Relaxed surfaces of Ge7Te8 (P-3m1)

Miller indices refer to the conventional cell with roughly a = 4.0 Å, c = 32.6 Å. A slab's termination, or an adsorbate's site, needn't be the most stable one. Unless it was free, the lattice is the bulk crystal's, which may come from another functional.

A (0001) slab (Ge7Te8), relaxed in r2SCAN with the first 9 atoms held:
15
Lattice="3.9971 0 0 -1.9986 3.4616 0 0 0 42.8742" pbc="T T F"
Te 0 0 11.988
Te 0 2.308 15.74
Ge 1.999 1.154 17.23
Ge 0 0 19.128
Te 0 2.308 20.612
Te 1.999 1.154 24.097
Ge 0 0 25.742
Te 0 2.308 27.387
Te 1.999 1.154 30.872
Te 0 0 7.137
Ge 0 2.308 8.621
Ge 1.999 1.154 10.503
Ge 0 0 32.355
Ge 0 2.308 34.266
Te 1.999 1.154 35.754

A (0001) slab (Ge7Te8), relaxed in r2SCAN with the first 9 atoms held:
15
Lattice="3.9971 0 0 -1.9986 3.4616 0 0 0 43.141" pbc="T T F"
Te 1.999 1.154 13.905
Ge 0 0 15.39
Ge 0 2.308 17.287
Te 1.999 1.154 18.778
Te 0 0 22.529
Ge 0 2.308 24.015
Ge 1.999 1.154 25.902
Te 0 0 27.387
Te 0 2.308 31.139
Te 1.999 1.154 7.125
Ge 0 0 8.764
Te 0 2.308 10.435
Ge 1.999 1.154 32.625
Ge 0 0 34.501
Te 0 2.308 35.986
